Relaxed surfaces of Sc2ZrO (Cmmm)

Miller indices refer to the conventional cell with roughly a = 4.8 Å, b = 9.2 Å, c = 3.2 Å. A slab's termination, or an adsorbate's site, needn't be the most stable one. Unless it was free, the lattice is the bulk crystal's, which may come from another functional.

A (100) slab (7 O, 14 Sc and 7 Zr atoms), relaxed in r2SCAN:
28
Lattice="3.1949 0 0 0 9.1096 0 0 0 29.5258" pbc="T T F"
O 1.597 0 7.371
Sc 0 1.479 7.504
Sc 0 7.63 7.504
Zr 1.597 4.555 7.637
Zr 1.597 0 9.874
Sc 0 3.09 9.927
Sc 0 6.02 9.927
O 1.597 4.555 9.962
O 1.597 0 12.325
Sc 0 1.461 12.334
Zr 1.597 4.555 12.346
Sc 0 7.649 12.334
Zr 1.597 0 14.763
Sc 0 3.089 14.763
O 1.597 4.555 14.763
Sc 0 6.021 14.763
O 1.597 0 17.201
Sc 0 1.461 17.192
Zr 1.597 4.555 17.18
Sc 0 7.649 17.192
Sc 0 3.09 19.599
O 1.597 4.555 19.564
Sc 0 6.02 19.599
Zr 1.597 0 19.652
Zr 1.597 4.555 21.889
Sc 0 1.479 22.022
Sc 0 7.63 22.022
O 1.597 0 22.155

A (021) slab (6 O, 12 Sc and 6 Zr atoms), relaxed in r2SCAN:
24
Lattice="4.8419 0 0 2.421 5.5636 0 0 0 29.0138" pbc="T T F"
Sc 4.842 1.049 7.526
O 2.421 4.645 7.943
Zr 4.842 4.695 8.185
Sc 2.421 2.583 8.466
Sc 2.421 4.915 10.171
Zr 4.842 2.877 10.504
O 2.421 2.78 10.619
Sc 2.421 0.672 11.04
Sc 2.421 3.112 12.759
O 2.421 1.013 13.157
Zr 4.842 0.937 13.269
Sc 4.842 4.447 13.673
Sc 2.421 1.236 15.34
Zr 2.421 4.745 15.745
O 4.842 4.669 15.857
Sc 4.842 2.57 16.255
Sc 4.842 5.01 17.974
O 4.842 2.902 18.394
Zr 2.421 2.806 18.51
Sc 4.842 0.767 18.843
Sc 4.842 3.1 20.548
Zr 2.421 0.988 20.829
O 4.842 1.037 21.071
Sc 2.421 4.633 21.488

A (130) slab (12 O, 24 Sc and 12 Zr atoms), relaxed in r2SCAN:
48
Lattice="3.1949 0 0 0 17.1459 0 0 0 30.435" pbc="T T F"
O 1.597 0.276 7.862
Sc 0 16.395 8.539
Sc 0 4.645 8.751
Sc 0 7.704 8.753
Sc 0 13.245 8.775
Zr 1.597 1.955 9.03
Zr 1.597 10.545 9.065
O 1.597 4.124 10.092
O 1.597 12.68 10.094
Zr 1.597 6.223 11.139
Zr 1.597 14.769 11.189
Sc 0 0.436 11.422
Sc 0 3.389 11.374
Sc 0 9.017 11.42
Sc 0 11.958 11.379
O 1.597 8.191 12.63
O 1.597 16.764 12.621
Zr 1.597 1.689 13.933
Sc 0 7.406 13.852
Zr 1.597 10.252 13.949
Sc 0 15.981 13.855
Sc 0 4.517 13.986
Sc 0 13.09 13.997
O 1.597 3.734 15.217
O 1.597 12.305 15.218
Sc 0 2.949 16.438
Sc 0 11.522 16.449
Zr 1.597 5.787 16.486
Zr 1.597 14.35 16.502
Sc 0 0.058 16.58
Sc 0 8.634 16.583
O 1.597 7.848 17.805
O 1.597 16.421 17.814
Sc 0 7.022 19.015
Sc 0 15.603 19.013
Sc 0 4.081 19.056
Sc 0 12.65 19.061
Zr 1.597 1.27 19.246
Zr 1.597 9.816 19.296
O 1.597 3.359 20.341
O 1.597 11.915 20.343
Zr 1.597 5.494 21.37
Zr 1.597 14.084 21.405
Sc 0 2.794 21.66
Sc 0 8.335 21.682
Sc 0 11.394 21.684
Sc 0 16.79 21.896
O 1.597 15.764 22.573

A (041) slab (7 O, 14 Sc and 7 Zr atoms), relaxed in r2SCAN:
28
Lattice="4.8419 0 0 2.421 7.847 0 0 0 26.6544" pbc="T T F"
Sc 4.842 4.508 7.602
O 4.842 6.638 7.656
Sc 2.421 0.857 7.917
Zr 2.421 6.651 8.007
Sc 4.842 1.801 9.393
O 4.842 3.952 9.589
Zr 2.421 4.095 9.607
Sc 4.842 6.173 9.922
Sc 2.421 7.068 11.217
Zr 2.421 1.386 11.506
O 4.842 1.39 11.472
Sc 4.842 3.544 11.742
Sc 2.421 4.474 13.066
O 2.421 6.631 13.327
Zr 4.842 6.631 13.327
Sc 4.842 0.94 13.589
Sc 2.421 1.87 14.912
Zr 4.842 4.028 15.148
O 2.421 4.024 15.182
Sc 2.421 6.193 15.438
Sc 4.842 7.088 16.733
Zr 4.842 1.319 17.047
O 2.421 1.462 17.065
Sc 2.421 3.613 17.261
Zr 2.421 6.611 18.647
Sc 4.842 4.557 18.737
O 4.842 6.623 18.998
Sc 2.421 0.907 19.052

A (110) slab (8 O, 16 Sc and 8 Zr atoms), relaxed in r2SCAN:
32
Lattice="3.1949 0 0 0 10.3164 0 0 0 32.102" pbc="T T F"
Zr 1.597 0.922 7.82
Sc 0 3.335 8.796
Sc 0 8.766 8.941
O 1.597 7.458 9.587
O 1.597 2.208 9.717
Sc 0 6.116 10.263
Sc 0 0.962 10.487
Zr 1.597 3.528 11.667
Zr 1.597 8.561 11.77
Sc 0 5.862 13.205
Sc 0 0.67 13.289
O 1.597 4.551 13.879
O 1.597 9.697 13.953
Sc 0 3.267 14.567
Sc 0 8.404 14.606
Zr 1.597 5.691 16.017
Zr 1.597 0.514 16.085
Sc 0 2.937 17.535
Sc 0 8.117 17.496
O 1.597 6.823 18.149
O 1.597 1.654 18.223
Sc 0 5.534 18.813
Sc 0 0.342 18.897
Zr 1.597 7.96 20.332
Zr 1.597 2.676 20.435
Sc 0 5.243 21.615
Sc 0 0.089 21.839
O 1.597 3.997 22.385
O 1.597 9.062 22.515
Sc 0 7.755 23.161
Sc 0 2.869 23.306
Zr 1.597 5.282 24.282
